Relaxed structures: I4/mcm Ta2Ni(101) on Fm-3m TiN(100)

4 cells of Ta2Ni(101) on 10 of TiN(100), with [010] along [011]; the film is strained by −2.9% and −4.5% in the plane and +3.0% along its normal. The learned potential PET-MAD placed the film on the substrate, for up to three pairs of terminations. DFT then relaxed up to 6 Å on each side of the interface, with the rest of the substrate held and the rest of the film rigid, and the same atoms of each slab alone.

The interface (60 N, 28 Ni, 56 Ta and 60 Ti atoms), relaxed in r2SCAN+rVV10:
204
Lattice="5.9858 0 0 0 14.9645 0 0 0 38.4" pbc="T T F"
N 0.001 0 6.833
N 2.994 0 6.833
N 0.001 2.993 6.833
N 2.994 2.993 6.833
N 0.001 5.985 6.833
N 2.994 5.985 6.833
N 0.001 8.978 6.833
N 2.994 8.978 6.833
N 0.001 11.971 6.833
N 2.994 11.971 6.833
Ti 1.496 1.494 7.016
Ti 4.489 1.494 7.016
Ti 1.496 4.487 7.016
Ti 4.489 4.487 7.016
Ti 1.496 7.48 7.016
Ti 4.489 7.48 7.016
Ti 1.496 10.473 7.016
Ti 4.489 10.473 7.016
Ti 1.496 13.466 7.016
Ti 4.489 13.466 7.016
N 1.496 1.495 8.997
N 4.489 1.495 8.997
Ti 2.991 2.991 9.017
Ti 5.984 2.991 9.017
N 1.496 4.488 8.997
N 4.489 4.488 8.997
Ti 2.991 5.984 9.017
Ti 5.984 5.984 9.017
N 1.496 7.48 8.997
N 4.489 7.48 8.997
Ti 2.991 8.977 9.017
Ti 5.984 8.977 9.017
N 1.496 10.473 8.997
N 4.489 10.473 8.997
Ti 2.991 11.969 9.017
Ti 5.984 11.969 9.017
N 1.496 13.466 8.997
N 4.489 13.466 8.997
Ti 2.991 14.962 9.017
Ti 5.984 14.962 9.017
N -0.001 -0.001 11.126
N 2.992 -0.001 11.126
Ti 1.494 1.496 11.097
Ti 4.487 1.496 11.097
N -0.001 2.992 11.126
N 2.992 2.992 11.126
Ti 1.494 4.489 11.097
Ti 4.487 4.489 11.097
N -0.001 5.984 11.126
N 2.992 5.984 11.126
Ti 1.494 7.482 11.097
Ti 4.487 7.482 11.097
N -0.001 8.977 11.126
N 2.992 8.977 11.126
Ti 1.494 10.475 11.097
Ti 4.487 10.475 11.097
N -0.001 11.97 11.126
N 2.992 11.97 11.126
Ti 1.494 13.468 11.097
Ti 4.487 13.468 11.097
Ti 5.985 0.009 13.23
N 4.492 1.498 13.247
Ti 2.988 2.978 13.224
N 1.498 4.479 13.217
N 4.488 4.474 13.216
Ti 0 5.975 13.227
Ti 2.99 5.972 13.226
N 1.493 7.481 13.185
N 4.486 7.478 13.187
Ti 2.987 8.979 13.217
Ti 5.984 8.981 13.217
N 1.494 10.482 13.196
N 4.486 10.482 13.199
Ti 2.987 11.988 13.222
Ti 5.983 11.987 13.229
N 1.495 13.478 13.229
N 4.489 13.477 13.228
Ti 2.997 0.007 13.259
N 1.499 1.496 13.254
Ti 0.005 2.982 13.251
Ti 1.504 4.508 15.344
Ti 4.484 4.478 15.343
N 2.994 5.993 15.278
N 5.978 5.987 15.293
Ti 1.483 7.473 15.253
Ti 4.485 7.504 15.26
N 2.976 8.972 15.283
N 5.978 8.975 15.298
Ti 4.472 10.448 15.318
Ti 1.482 10.467 15.279
N 2.986 11.965 15.332
N 5.978 11.962 15.312
Ti 4.492 13.46 15.348
N 0.007 0 15.395
N 3 0.003 15.374
Ti 1.507 1.497 15.442
Ti 4.5 1.503 15.42
N 0.011 3.003 15.361
N 2.995 3 15.389
Ti 1.493 13.484 15.373
Ti 3.053 6.037 17.276
Ti 5.913 6.079 17.314
Ti 0.036 8.945 17.344
Ti 2.937 8.926 17.3
Ti 5.944 11.927 17.335
Ti 0.059 3.086 17.423
N 1.499 4.618 17.437
N 4.469 7.512 17.436
N 1.463 10.438 17.42
N 4.453 10.368 17.385
Ti 2.966 11.86 17.404
N 1.51 13.41 17.438
Ti 3.071 14.924 17.435
N 1.528 1.487 17.538
N 4.513 1.562 17.476
N 4.497 4.592 17.498
N 4.499 13.364 17.5
Ti 2.941 3.115 17.582
Ti 5.955 14.914 17.575
N 1.477 7.464 17.815
Ni 0.994 10.78 19.344
Ta 1.534 5.704 19.449
Ni 4.015 7.348 19.407
Ta 4.58 1.866 19.532
Ta 4.489 9.911 19.456
Ta 1.57 13.306 19.51
Ta 1.572 1.264 19.674
Ta 4.566 4.824 19.691
Ni 0.67 3.454 19.871
Ta 4.67 12.598 19.879
Ni 3.605 14.694 19.907
Ta 1.722 8.476 20.051
Ta 2.788 3.474 21.287
Ta 2.774 11.009 21.329
Ta 5.808 14.753 21.327
Ta 5.744 7.185 21.355
Ni 3.735 8.662 21.615
Ni 0.66 4.914 21.701
Ni 0.658 12.391 21.66
Ni 3.61 1.169 21.751
Ta 2.825 6.348 21.872
Ta 5.834 10.107 21.905
Ta 5.742 2.614 22.066
Ta 2.764 13.82 22.105
Ta 1.7 8.615 23.244
Ta 4.634 4.912 23.304
Ta 4.671 12.35 23.327
Ta 1.645 1.159 23.358
Ni 3.722 2.601 23.646
Ni 0.764 6.334 23.622
Ni 3.766 10.057 23.59
Ni 0.731 13.8 23.639
Ta 1.67 4.029 23.941
Ta 4.66 0.281 23.97
Ta 4.672 7.761 23.953
Ta 1.68 11.487 23.955
Ta 5.765 2.546 25.26
Ta 2.772 6.287 25.26
Ta 5.765 10.028 25.26
Ta 2.772 13.769 25.26
Ni 0.717 0.246 25.6
Ni 3.71 3.987 25.6
Ni 0.717 7.729 25.6
Ni 3.71 11.47 25.6
Ta 2.777 1.686 25.943
Ta 5.77 5.427 25.943
Ta 2.777 9.168 25.943
Ta 5.77 12.909 25.943
Ta 4.677 0.236 27.195
Ta 1.685 3.977 27.195
Ta 4.677 7.718 27.195
Ta 1.685 11.459 27.195
Ni 0.752 1.675 27.544
Ni 3.745 5.417 27.544
Ni 0.752 9.158 27.544
Ni 3.745 12.899 27.544
Ta 4.665 3.113 27.879
Ta 1.672 6.854 27.879
Ta 4.665 10.595 27.879
Ta 1.672 14.336 27.879
Ta 2.772 1.654 29.177
Ta 5.765 5.395 29.177
Ta 2.772 9.136 29.177
Ta 5.765 12.877 29.177
Ni 0.704 3.118 29.47
Ni 3.697 6.859 29.47
Ni 0.704 10.6 29.47
Ni 3.697 14.341 29.47
Ta 5.753 0.816 29.813
Ta 2.76 4.557 29.813
Ta 5.753 8.298 29.813
Ta 2.76 12.039 29.813
Ta 4.668 3.123 31.021
Ta 1.675 6.865 31.021
Ta 4.668 10.606 31.021
Ta 1.675 14.347 31.021
Ni 3.72 0.829 31.489
Ni 0.727 4.57 31.489
Ni 3.72 8.311 31.489
Ni 0.727 12.053 31.489
Ta 1.645 2.269 31.641
Ta 4.638 6.01 31.641
Ta 1.645 9.751 31.641
Ta 4.638 13.492 31.641

The strained slab of I4/mcm Ta2Ni(101) alone (28 Ni and 56 Ta atoms), relaxed in r2SCAN+rVV10:
84
Lattice="5.9858 0 0 0 14.9645 0 0 0 25.6" pbc="T T F"
Ta 4.534 2.144 6.695
Ta 1.541 5.885 6.695
Ta 4.534 9.626 6.695
Ta 1.541 13.368 6.695
Ni 0.695 3.552 6.863
Ni 3.688 7.293 6.863
Ni 0.695 11.035 6.863
Ni 3.688 14.776 6.863
Ta 1.627 1.265 7.295
Ta 4.62 5.006 7.295
Ta 1.627 8.747 7.295
Ta 4.62 12.488 7.295
Ta 2.724 3.579 8.546
Ta 5.717 7.321 8.546
Ta 2.724 11.062 8.546
Ta 5.717 14.803 8.546
Ni 3.651 1.254 8.875
Ni 0.658 4.995 8.875
Ni 3.651 8.736 8.875
Ni 0.658 12.477 8.875
Ta 5.741 2.695 9.174
Ta 2.748 6.436 9.174
Ta 5.741 10.177 9.174
Ta 2.748 13.918 9.174
Ta 1.647 1.234 10.502
Ta 4.64 4.975 10.502
Ta 1.647 8.716 10.502
Ta 4.64 12.457 10.502
Ni 3.721 2.668 10.828
Ni 0.728 6.41 10.828
Ni 3.721 10.151 10.828
Ni 0.728 13.892 10.828
Ta 4.644 0.362 11.168
Ta 1.652 4.103 11.168
Ta 4.644 7.844 11.168
Ta 1.652 11.585 11.168
Ta 5.742 2.631 12.46
Ta 2.749 6.373 12.46
Ta 5.742 10.114 12.46
Ta 2.749 13.855 12.46
Ni 0.695 0.332 12.8
Ni 3.687 4.073 12.8
Ni 0.695 7.814 12.8
Ni 3.687 11.556 12.8
Ta 2.754 1.772 13.143
Ta 5.747 5.513 13.143
Ta 2.754 9.254 13.143
Ta 5.747 12.995 13.143
Ta 4.655 0.322 14.395
Ta 1.662 4.063 14.395
Ta 4.655 7.804 14.395
Ta 1.662 11.545 14.395
Ni 0.729 1.761 14.745
Ni 3.722 5.502 14.745
Ni 0.729 9.244 14.745
Ni 3.722 12.985 14.745
Ta 4.642 3.198 15.079
Ta 1.649 6.94 15.079
Ta 4.642 10.681 15.079
Ta 1.649 14.422 15.079
Ta 2.75 1.74 16.377
Ta 5.742 5.481 16.377
Ta 2.75 9.222 16.377
Ta 5.742 12.963 16.377
Ni 0.681 3.204 16.67
Ni 3.674 6.945 16.67
Ni 0.681 10.686 16.67
Ni 3.674 14.427 16.67
Ta 5.731 0.902 17.014
Ta 2.738 4.643 17.014
Ta 5.731 8.384 17.014
Ta 2.738 12.125 17.014
Ta 4.645 3.209 18.221
Ta 1.652 6.95 18.221
Ta 4.645 10.692 18.221
Ta 1.652 14.433 18.221
Ni 3.697 0.915 18.689
Ni 0.704 4.656 18.689
Ni 3.697 8.397 18.689
Ni 0.704 12.138 18.689
Ta 1.622 2.355 18.841
Ta 4.615 6.096 18.841
Ta 1.622 9.837 18.841
Ta 4.615 13.578 18.841

The interface (60 N, 28 Ni, 56 Ta and 60 Ti atoms), relaxed in r2SCAN+rVV10:
204
Lattice="5.9858 0 0 0 14.9645 0 0 0 38.4" pbc="T T F"
N 0.001 0 6.533
N 2.994 0 6.533
N 0.001 2.993 6.533
N 2.994 2.993 6.533
N 0.001 5.985 6.533
N 2.994 5.985 6.533
N 0.001 8.978 6.533
N 2.994 8.978 6.533
N 0.001 11.971 6.533
N 2.994 11.971 6.533
Ti 1.496 1.494 6.715
Ti 4.489 1.494 6.715
Ti 1.496 4.487 6.715
Ti 4.489 4.487 6.715
Ti 1.496 7.48 6.715
Ti 4.489 7.48 6.715
Ti 1.496 10.473 6.715
Ti 4.489 10.473 6.715
Ti 1.496 13.466 6.715
Ti 4.489 13.466 6.715
N 1.496 1.495 8.696
N 4.489 1.495 8.696
Ti 2.991 2.991 8.716
Ti 5.984 2.991 8.716
N 1.496 4.488 8.696
N 4.489 4.488 8.696
Ti 2.991 5.984 8.716
Ti 5.984 5.984 8.716
N 1.496 7.48 8.696
N 4.489 7.48 8.696
Ti 2.991 8.977 8.716
Ti 5.984 8.977 8.716
N 1.496 10.473 8.696
N 4.489 10.473 8.696
Ti 2.991 11.969 8.716
Ti 5.984 11.969 8.716
N 1.496 13.466 8.696
N 4.489 13.466 8.696
Ti 2.991 14.962 8.716
Ti 5.984 14.962 8.716
N -0.001 -0.001 10.826
N 2.992 -0.001 10.826
Ti 1.494 1.496 10.797
Ti 4.487 1.496 10.797
N -0.001 2.992 10.826
N 2.992 2.992 10.826
Ti 1.494 4.489 10.797
Ti 4.487 4.489 10.797
N -0.001 5.984 10.826
N 2.992 5.984 10.826
Ti 1.494 7.482 10.797
Ti 4.487 7.482 10.797
N -0.001 8.977 10.826
N 2.992 8.977 10.826
Ti 1.494 10.475 10.797
Ti 4.487 10.475 10.797
N -0.001 11.97 10.826
N 2.992 11.97 10.826
Ti 1.494 13.468 10.797
Ti 4.487 13.468 10.797
Ti 2.992 -0.001 12.933
N 1.496 1.494 12.925
N 4.487 1.494 12.928
Ti 0.001 2.984 12.922
Ti 2.988 2.985 12.924
N 1.495 4.488 12.915
N 4.488 4.484 12.906
Ti 2.994 5.989 12.918
Ti 5.985 5.986 12.923
N 1.495 7.483 12.886
N 4.488 7.484 12.883
Ti 2.991 8.981 12.92
Ti 5.984 8.982 12.924
N 1.495 10.484 12.912
N 4.488 10.479 12.92
Ti 2.996 11.98 12.93
Ti 5.983 11.981 12.922
N 1.496 13.468 12.934
N 4.49 13.468 12.934
Ti 0 14.961 12.942
Ti 1.5 1.499 15.018
Ti 1.491 4.495 15.048
Ti 4.487 4.487 14.999
N 0.003 5.993 15.021
N 2.986 5.993 15.004
Ti 1.498 7.476 14.971
Ti 4.489 7.498 14.965
N 2.995 8.981 15.008
N 5.982 8.981 15.018
Ti 1.492 10.486 15.01
Ti 4.496 13.466 15.048
N 0.001 0 15.073
N 2.994 0 15.084
Ti 4.485 1.506 15.081
N 2.991 3 15.056
N 5.98 3.001 15.053
Ti 4.491 10.48 15.054
N 0 11.969 15.077
N 2.991 11.97 15.066
Ti 1.498 13.457 15.093
N 4.481 4.548 17.02
Ti 3.052 6.069 17.042
Ti 0.045 8.908 17.047
N 1.485 10.436 17.035
Ti 0.025 0.009 17.138
N 1.493 1.532 17.054
Ti 2.951 3.026 17.145
Ti 0.008 3.076 17.144
Ti 5.937 6.063 17.06
N 1.5 7.488 17.122
N 4.5 7.486 17.109
Ti 2.936 8.913 17.051
Ti 3.02 11.922 17.143
N 4.489 13.44 17.083
Ti 3.004 0.001 17.214
N 4.497 1.533 17.175
N 1.486 4.565 17.188
N 4.473 10.406 17.215
Ti 5.953 11.892 17.225
N 1.501 13.442 17.201
Ni 4.231 4.411 18.839
Ni 1.473 1.561 18.894
Ni 1.532 10.408 18.904
Ni 4.577 13.681 18.932
Ta 4.667 1.667 19.296
Ta 1.618 5.178 19.281
Ta 4.433 9.726 19.301
Ta 1.582 13.201 19.318
Ta 2.512 7.87 20.278
Ta 2.745 0.319 20.631
Ta 5.66 11.664 20.571
Ta 5.728 3.985 20.686
Ni 3.618 5.598 20.816
Ni 0.513 9.259 20.777
Ta 2.754 3.224 20.932
Ta 5.667 6.935 20.922
Ni 0.661 1.769 21.038
Ni 3.592 12.986 20.957
Ta 2.609 10.766 21.133
Ta 5.7 14.509 21.087
Ta 1.607 5.543 22.41
Ta 4.558 9.249 22.411
Ta 4.546 1.815 22.478
Ta 1.555 13.037 22.485
Ni 3.669 7.004 22.71
Ni 0.643 10.701 22.797
Ni 3.697 14.45 22.845
Ni 0.716 3.235 22.872
Ta 1.586 8.396 23.044
Ta 1.606 0.922 23.23
Ta 4.58 4.704 23.155
Ta 4.572 12.134 23.221
Ta 2.705 3.219 24.44
Ta 5.689 6.961 24.377
Ta 2.667 10.655 24.415
Ta 5.68 14.417 24.45
Ni 3.624 0.896 24.77
Ni 0.631 4.637 24.77
Ni 3.624 8.378 24.77
Ni 0.631 12.119 24.77
Ta 5.684 2.335 25.113
Ta 2.691 6.076 25.113
Ta 5.684 9.818 25.113
Ta 2.691 13.559 25.113
Ta 1.6 0.88 26.387
Ta 4.593 4.621 26.387
Ta 1.6 8.362 26.387
Ta 4.593 12.103 26.387
Ni 3.655 2.324 26.718
Ni 0.662 6.065 26.718
Ni 3.655 9.806 26.718
Ni 0.662 13.547 26.718
Ta 4.587 0.021 27.049
Ta 1.594 3.762 27.049
Ta 4.587 7.503 27.049
Ta 1.594 11.244 27.049
Ta 5.686 2.309 28.304
Ta 2.693 6.05 28.304
Ta 5.686 9.791 28.304
Ta 2.693 13.532 28.304
Ni 0.625 0.011 28.673
Ni 3.617 3.752 28.673
Ni 0.625 7.493 28.673
Ni 3.617 11.234 28.673
Ta 2.719 1.449 28.997
Ta 5.712 5.19 28.997
Ta 2.719 8.931 28.997
Ta 5.712 12.672 28.997
Ta 4.637 0.021 30.403
Ta 1.644 3.762 30.403
Ta 4.637 7.503 30.403
Ta 1.644 11.245 30.403
Ni 0.695 1.455 30.613
Ni 3.687 5.196 30.613
Ni 0.695 8.937 30.613
Ni 3.687 12.678 30.613
Ta 4.678 2.878 30.889
Ta 1.685 6.619 30.889
Ta 4.678 10.36 30.889
Ta 1.685 14.101 30.889
Ta 2.702 1.465 31.929
Ta 5.695 5.207 31.929
Ta 2.702 8.948 31.929
Ta 5.695 12.689 31.929

The strained slab of I4/mcm Ta2Ni(101) alone (28 Ni and 56 Ta atoms), relaxed in r2SCAN+rVV10:
84
Lattice="5.9858 0 0 0 14.9645 0 0 0 26.88" pbc="T T F"
Ni 0.737 0.338 6.89
Ni 3.834 4.167 6.92
Ni 1.455 10.52 7.018
Ni 4.301 14.247 6.956
Ta 4.572 1.781 7.33
Ta 1.721 13.021 7.326
Ta 1.601 5.552 7.479
Ta 4.531 9.43 7.486
Ta 2.588 7.924 8.496
Ta 5.598 11.647 8.515
Ta 2.64 0.392 8.603
Ta 5.644 4.151 8.593
Ni 0.599 1.876 8.787
Ni 3.631 5.631 8.824
Ni 0.577 9.32 8.881
Ni 3.593 13.054 8.91
Ta 2.661 3.255 8.996
Ta 5.682 7.026 9.028
Ta 5.664 14.493 9.034
Ta 2.668 10.778 9.093
Ta 4.576 1.839 10.424
Ta 1.603 5.572 10.424
Ta 4.577 9.304 10.45
Ta 1.569 13.067 10.449
Ni 0.676 3.275 10.8
Ni 3.661 7.027 10.766
Ni 0.661 10.767 10.781
Ni 3.669 14.503 10.82
Ta 1.59 0.995 11.148
Ta 1.595 8.464 11.149
Ta 4.582 4.737 11.152
Ta 4.595 12.21 11.164
Ta 2.695 3.262 12.406
Ta 5.684 7.002 12.398
Ta 2.69 10.738 12.405
Ta 5.69 14.487 12.408
Ni 3.63 0.951 12.759
Ni 0.637 4.692 12.759
Ni 3.63 8.433 12.759
Ni 0.637 12.174 12.759
Ta 5.689 2.39 13.102
Ta 2.696 6.132 13.102
Ta 5.689 9.873 13.102
Ta 2.696 13.614 13.102
Ta 1.605 0.935 14.377
Ta 4.598 4.676 14.377
Ta 1.605 8.417 14.377
Ta 4.598 12.158 14.377
Ni 3.66 2.379 14.707
Ni 0.668 6.12 14.707
Ni 3.66 9.861 14.707
Ni 0.668 13.602 14.707
Ta 4.592 0.076 15.038
Ta 1.599 3.817 15.038
Ta 4.592 7.559 15.038
Ta 1.599 11.3 15.038
Ta 5.692 2.364 16.293
Ta 2.699 6.105 16.293
Ta 5.692 9.846 16.293
Ta 2.699 13.588 16.293
Ni 0.63 0.066 16.663
Ni 3.623 3.807 16.663
Ni 0.63 7.548 16.663
Ni 3.623 11.289 16.663
Ta 2.724 1.504 16.986
Ta 5.717 5.245 16.986
Ta 2.724 8.987 16.986
Ta 5.717 12.728 16.986
Ta 4.642 0.076 18.392
Ta 1.649 3.817 18.392
Ta 4.642 7.559 18.392
Ta 1.649 11.3 18.392
Ni 0.7 1.51 18.602
Ni 3.693 5.251 18.602
Ni 0.7 8.992 18.602
Ni 3.693 12.733 18.602
Ta 4.683 2.933 18.878
Ta 1.69 6.674 18.878
Ta 4.683 10.415 18.878
Ta 1.69 14.156 18.878
Ta 2.707 1.521 19.918
Ta 5.7 5.262 19.918
Ta 2.707 9.003 19.918
Ta 5.7 12.744 19.918

The interface (60 N, 28 Ni, 56 Ta and 60 Ti atoms), relaxed in r2SCAN+rVV10:
204
Lattice="5.9858 0 0 0 14.9645 0 0 0 40.32" pbc="T T F"
N 0.001 0 7.44
N 2.994 0 7.44
N 0.001 2.993 7.44
N 2.994 2.993 7.44
N 0.001 5.985 7.44
N 2.994 5.985 7.44
N 0.001 8.978 7.44
N 2.994 8.978 7.44
N 0.001 11.971 7.44
N 2.994 11.971 7.44
Ti 1.496 1.494 7.623
Ti 4.489 1.494 7.623
Ti 1.496 4.487 7.623
Ti 4.489 4.487 7.623
Ti 1.496 7.48 7.623
Ti 4.489 7.48 7.623
Ti 1.496 10.473 7.623
Ti 4.489 10.473 7.623
Ti 1.496 13.466 7.623
Ti 4.489 13.466 7.623
N 1.496 1.495 9.603
N 4.489 1.495 9.603
Ti 2.991 2.991 9.624
Ti 5.984 2.991 9.624
N 1.496 4.488 9.603
N 4.489 4.488 9.603
Ti 2.991 5.984 9.624
Ti 5.984 5.984 9.624
N 1.496 7.48 9.603
N 4.489 7.48 9.603
Ti 2.991 8.977 9.624
Ti 5.984 8.977 9.624
N 1.496 10.473 9.603
N 4.489 10.473 9.603
Ti 2.991 11.969 9.624
Ti 5.984 11.969 9.624
N 1.496 13.466 9.603
N 4.489 13.466 9.603
Ti 2.991 14.962 9.624
Ti 5.984 14.962 9.624
N -0.001 -0.001 11.733
N 2.992 -0.001 11.733
Ti 1.494 1.496 11.704
Ti 4.487 1.496 11.704
N -0.001 2.992 11.733
N 2.992 2.992 11.733
Ti 1.494 4.489 11.704
Ti 4.487 4.489 11.704
N -0.001 5.984 11.733
N 2.992 5.984 11.733
Ti 1.494 7.482 11.704
Ti 4.487 7.482 11.704
N -0.001 8.977 11.733
N 2.992 8.977 11.733
Ti 1.494 10.475 11.704
Ti 4.487 10.475 11.704
N -0.001 11.97 11.733
N 2.992 11.97 11.733
Ti 1.494 13.468 11.704
Ti 4.487 13.468 11.704
Ti 3 0.014 13.811
Ti 5.982 0.011 13.815
N 1.498 1.503 13.818
N 4.489 1.506 13.805
Ti 2.997 3.003 13.848
N 4.49 7.476 13.847
Ti 2.99 8.967 13.847
N 1.495 10.468 13.807
N 4.486 10.467 13.795
Ti 2.99 11.963 13.822
Ti 5.981 11.965 13.813
N 1.497 13.473 13.775
N 4.487 13.47 13.798
Ti 0 3.002 13.854
N 1.497 4.495 13.853
N 4.489 4.498 13.853
Ti 0.002 5.984 13.851
Ti 2.99 5.983 13.866
N 1.495 7.477 13.854
Ti 0 8.971 13.857
Ti 1.495 13.489 15.85
Ti 4.493 1.471 15.895
N 2.991 8.986 15.945
Ti 1.494 10.47 15.914
Ti 4.488 10.483 15.883
N -0.001 11.978 15.854
N 2.988 11.975 15.898
Ti 4.484 13.475 15.909
N 0 14.957 15.924
N 2.995 14.96 15.924
Ti 1.5 1.474 15.959
N 0.009 2.987 15.951
N 2.993 2.983 15.967
Ti 1.507 4.507 16.022
Ti 4.496 4.491 16.013
N 0 5.992 16.001
N 2.999 5.996 15.997
Ti 1.492 7.49 16.019
Ti 4.488 7.479 16.014
N 5.984 8.988 15.955
Ti 0.051 11.98 17.836
Ti 2.925 11.973 17.935
N 1.509 13.459 17.881
N 1.497 1.414 18.006
N 4.503 1.42 17.977
Ti 3.058 2.893 18.036
Ti 5.935 2.881 18.001
Ti 3.028 9.135 17.999
Ti 5.922 9.124 18.006
N 4.468 10.552 17.992
N 4.505 13.396 18.012
Ti 3.016 14.869 18.034
Ti 5.972 14.895 18.03
N 4.498 4.45 18.098
N 1.526 4.476 18.103
Ti 0.027 6.035 18.133
Ti 2.995 6.006 18.097
N 1.495 7.574 18.115
N 4.507 7.565 18.116
N 1.456 10.563 18.228
Ta 4.669 12.862 20.048
Ta 1.543 1.454 20.057
Ta 1.416 4.199 20.145
Ta 1.697 8.09 20.123
Ta 4.723 4.556 20.163
Ta 4.334 7.548 20.205
Ta 0.938 11.199 20.548
Ta 3.865 0.358 20.91
Ni 5.574 2.156 21.153
Ni 2.753 5.883 21.162
Ni 5.686 9.229 21.2
Ni 2.566 12.927 21.192
Ta 3.532 10.451 21.499
Ta 0.505 14.318 21.53
Ta 3.316 3.087 21.837
Ta 0.353 6.541 21.752
Ta 1.553 9.205 22.936
Ta 4.595 12.894 22.918
Ta 1.489 1.649 22.954
Ta 4.378 5.451 23.037
Ni 5.478 3.233 23.231
Ni 5.508 10.635 23.173
Ni 2.568 14.363 23.177
Ni 2.407 6.942 23.252
Ta 4.52 8.323 23.409
Ta 1.595 12.058 23.442
Ta 4.598 0.898 23.555
Ta 1.516 4.583 23.563
Ta 0.405 6.9 24.849
Ta 3.461 10.608 24.781
Ta 0.479 14.337 24.789
Ta 3.422 3.143 24.868
Ni 2.52 0.813 25.189
Ni 5.498 4.572 25.225
Ni 2.517 8.32 25.192
Ni 5.526 12.046 25.172
Ta 0.44 2.262 25.538
Ta 3.433 6.003 25.538
Ta 0.44 9.744 25.538
Ta 3.433 13.485 25.538
Ta 4.522 0.804 26.813
Ta 1.529 4.545 26.813
Ta 4.522 8.286 26.813
Ta 1.529 12.027 26.813
Ni 2.467 2.245 27.153
Ni 5.46 5.987 27.153
Ni 2.467 9.728 27.153
Ni 5.46 13.469 27.153
Ta 4.527 3.685 27.496
Ta 1.534 7.426 27.496
Ta 4.527 11.167 27.496
Ta 1.534 14.909 27.496
Ta 0.432 2.232 28.739
Ta 3.425 5.973 28.739
Ta 0.432 9.714 28.739
Ta 3.425 13.455 28.739
Ni 2.505 3.681 29.095
Ni 5.498 7.422 29.095
Ni 2.505 11.163 29.095
Ni 5.498 14.905 29.095
Ta 3.417 1.377 29.434
Ta 0.424 5.118 29.434
Ta 3.417 8.859 29.434
Ta 0.424 12.6 29.434
Ta 4.479 3.706 30.855
Ta 1.486 7.447 30.855
Ta 4.479 11.188 30.855
Ta 1.486 14.93 30.855
Ni 5.421 1.366 31.048
Ni 2.429 5.107 31.048
Ni 5.421 8.848 31.048
Ni 2.429 12.589 31.048
Ta 1.48 2.823 31.295
Ta 4.473 6.564 31.295
Ta 1.48 10.305 31.295
Ta 4.473 14.047 31.295
Ta 3.425 1.439 32.478
Ta 0.432 5.18 32.478
Ta 3.425 8.921 32.478
Ta 0.432 12.662 32.478
Ni 5.606 2.855 32.945
Ni 2.614 6.596 32.945
Ni 5.606 10.337 32.945
Ni 2.614 14.078 32.945

The strained slab of I4/mcm Ta2Ni(101) alone (28 Ni and 56 Ta atoms), relaxed in r2SCAN+rVV10:
84
Lattice="5.9858 0 0 0 14.9645 0 0 0 26.88" pbc="T T F"
Ta 1.604 1.822 6.942
Ta 4.597 5.563 6.942
Ta 1.604 9.304 6.942
Ta 4.597 13.045 6.942
Ta 3.573 0.4 7.976
Ta 0.581 4.141 7.976
Ta 3.573 7.883 7.976
Ta 0.581 11.624 7.976
Ni 5.564 1.833 8.241
Ni 2.571 5.574 8.241
Ni 5.564 9.315 8.241
Ni 2.571 13.057 8.241
Ta 3.513 3.256 8.438
Ta 0.52 6.997 8.438
Ta 3.513 10.738 8.438
Ta 0.52 14.479 8.438
Ta 1.615 1.798 9.841
Ta 4.607 5.539 9.841
Ta 1.615 9.281 9.841
Ta 4.607 13.022 9.841
Ni 5.514 3.244 10.196
Ni 2.521 6.985 10.196
Ni 5.514 10.726 10.196
Ni 2.521 14.467 10.196
Ta 4.59 0.959 10.56
Ta 1.597 4.7 10.56
Ta 4.59 8.441 10.56
Ta 1.597 12.182 10.56
Ta 3.5 3.233 11.818
Ta 0.507 6.974 11.818
Ta 3.5 10.715 11.818
Ta 0.507 14.456 11.818
Ni 2.559 0.924 12.156
Ni 5.552 4.665 12.156
Ni 2.559 8.406 12.156
Ni 5.552 12.148 12.156
Ta 0.499 2.351 12.507
Ta 3.492 6.092 12.507
Ta 0.499 9.833 12.507
Ta 3.492 13.574 12.507
Ta 4.581 0.893 13.782
Ta 1.588 4.634 13.782
Ta 4.581 8.375 13.782
Ta 1.588 12.116 13.782
Ni 2.526 2.335 14.122
Ni 5.519 6.076 14.122
Ni 2.526 9.817 14.122
Ni 5.519 13.558 14.122
Ta 1.593 0.033 14.465
Ta 4.586 3.774 14.465
Ta 1.593 7.515 14.465
Ta 4.586 11.257 14.465
Ta 0.49 2.321 15.708
Ta 3.483 6.062 15.708
Ta 0.49 9.803 15.708
Ta 3.483 13.544 15.708
Ni 5.557 0.029 16.064
Ni 2.564 3.77 16.064
Ni 5.557 7.511 16.064
Ni 2.564 11.253 16.064
Ta 3.475 1.466 16.403
Ta 0.482 5.207 16.403
Ta 3.475 8.948 16.403
Ta 0.482 12.689 16.403
Ta 1.545 0.054 17.824
Ta 4.538 3.795 17.824
Ta 1.545 7.536 17.824
Ta 4.538 11.277 17.824
Ni 5.48 1.455 18.017
Ni 2.487 5.196 18.017
Ni 5.48 8.937 18.017
Ni 2.487 12.678 18.017
Ta 1.539 2.912 18.263
Ta 4.532 6.653 18.263
Ta 1.539 10.394 18.263
Ta 4.532 14.136 18.263
Ta 3.483 1.528 19.446
Ta 0.49 5.269 19.446
Ta 3.483 9.01 19.446
Ta 0.49 12.751 19.446
Ni 5.665 2.944 19.914
Ni 2.672 6.685 19.914
Ni 5.665 10.427 19.914
Ni 2.672 14.168 19.914
